Relaxed structures: P-4m2 CdZnTe2(100) [zincblende (110)] on F-43m AgI(110)

1 cell of CdZnTe2(100) on 1 of AgI(110), with [010] along [1-10]; the film is strained by +3.9% and +2.1% in the plane and −1.9% along its normal. The learned potential PET-MAD placed the film on the substrate, for up to three pairs of terminations. DFT then relaxed up to 6 Å on each side of the interface, with the rest of the substrate held and the rest of the film rigid, and the same atoms of each slab alone.

The interface (8 Ag, 5 Cd, 8 I, 10 Te and 5 Zn atoms), relaxed in r2SCAN+rVV10:
36
Lattice="4.6049 0 0 0 6.5123 0 0 0 51.2" pbc="T T F"
I 4.21 1.716 6.599
Ag 1.869 2.559 7.93
Ag 0.273 0.201 8.826
I 2.484 5.031 9.107
I 0 1.628 11.305
Ag 2.302 3.256 11.305
Ag 0 0 13.608
I 2.302 4.884 13.608
I 0 1.628 15.91
Ag 2.302 3.256 15.91
Ag 0 0 18.213
I 2.302 4.884 18.213
I 4.586 1.67 20.483
Ag 2.278 3.304 20.573
I 2.297 5.016 22.849
Ag 4.596 0.215 22.96
Te 0.001 2.11 24.922
Zn 2.305 3.453 25.123
Cd 0.006 0.326 27.111
Te 2.308 5.149 27.147
Te 4.604 2.143 29.292
Zn 2.302 3.584 29.307
Cd 4.604 0.325 31.463
Te 2.301 5.139 31.465
Te 4.604 2.147 33.638
Zn 2.303 3.594 33.639
Cd 4.604 0.325 35.811
Te 2.301 5.139 35.812
Te 4.604 2.147 37.986
Zn 2.303 3.594 37.986
Cd 4.604 0.325 40.158
Te 2.301 5.139 40.159
Te 4.598 2.154 42.345
Zn 2.299 3.606 42.37
Cd 4.597 6.368 43.913
Te 2.296 4.981 44.601

The strained slab of P-4m2 CdZnTe2(100) [zincblende (110)] alone (5 Cd, 10 Te and 5 Zn atoms), relaxed in r2SCAN+rVV10:
20
Lattice="4.6049 0 0 0 6.5123 0 0 0 33.6" pbc="T T F"
Te 4.603 2.043 6.887
Zn 2.3 3.129 7.638
Cd 0 0.332 9.136
Te 2.3 5.153 9.293
Te 4.602 2.122 11.383
Zn 2.301 3.566 11.445
Cd 4.604 0.325 13.576
Te 2.301 5.139 13.577
Te 4.604 2.147 15.751
Zn 2.303 3.594 15.751
Cd 4.604 0.325 17.923
Te 2.301 5.139 17.924
Te 4.604 2.147 20.098
Zn 2.303 3.594 20.099
Cd 4.604 0.325 22.27
Te 2.301 5.139 22.272
Te 4.598 2.154 24.457
Zn 2.299 3.606 24.483
Cd 4.597 6.368 26.025
Te 2.296 4.981 26.713

The interface (8 Ag, 5 Cd, 8 I, 10 Te and 5 Zn atoms), relaxed in r2SCAN+rVV10:
36
Lattice="4.6049 0 0 0 6.5123 0 0 0 51.84" pbc="T T F"
I 4.21 1.716 6.809
Ag 1.869 2.559 8.14
Ag 0.273 0.201 9.036
I 2.484 5.031 9.317
I 0 1.628 11.515
Ag 2.302 3.256 11.515
Ag 0 0 13.818
I 2.302 4.884 13.818
I 0 1.628 16.12
Ag 2.302 3.256 16.12
Ag 0 0 18.422
I 2.302 4.884 18.422
I 4.521 1.623 20.735
Ag 2.216 3.25 20.734
I 2.163 5.007 22.967
Ag 4.459 0.184 23.217
Te 4.454 1.876 25.343
Cd 2.153 3.463 25.478
Zn 4.452 0.37 27.5
Te 2.15 5.441 27.467
Cd 2.149 3.613 29.65
Te 4.449 1.92 29.664
Zn 4.448 0.37 31.82
Te 2.144 5.435 31.819
Te 4.446 1.915 33.993
Cd 2.144 3.613 33.991
Zn 4.448 0.37 36.167
Te 2.144 5.435 36.166
Te 4.446 1.915 38.34
Cd 2.144 3.613 38.339
Zn 4.448 0.37 40.514
Te 2.144 5.435 40.513
Te 4.449 1.963 42.645
Cd 2.149 3.661 42.766
Zn 4.444 6.437 44.288
Te 2.143 5.35 45.031

The strained slab of P-4m2 CdZnTe2(100) [zincblende (110)] alone (5 Cd, 10 Te and 5 Zn atoms), relaxed in r2SCAN+rVV10:
20
Lattice="4.6049 0 0 0 6.5123 0 0 0 33.6" pbc="T T F"
Te 4.448 1.739 6.893
Cd 2.145 3.123 7.589
Zn 4.449 0.354 9.114
Te 2.145 5.42 9.157
Te 4.449 1.896 11.317
Cd 2.149 3.596 11.356
Zn 4.448 0.37 13.496
Te 2.144 5.435 13.495
Te 4.446 1.915 15.669
Cd 2.144 3.613 15.668
Zn 4.448 0.37 17.843
Te 2.144 5.435 17.842
Te 4.446 1.915 20.016
Cd 2.144 3.613 20.015
Zn 4.448 0.37 22.19
Te 2.144 5.435 22.19
Te 4.449 1.963 24.321
Cd 2.149 3.661 24.442
Zn 4.444 6.437 25.964
Te 2.143 5.35 26.707
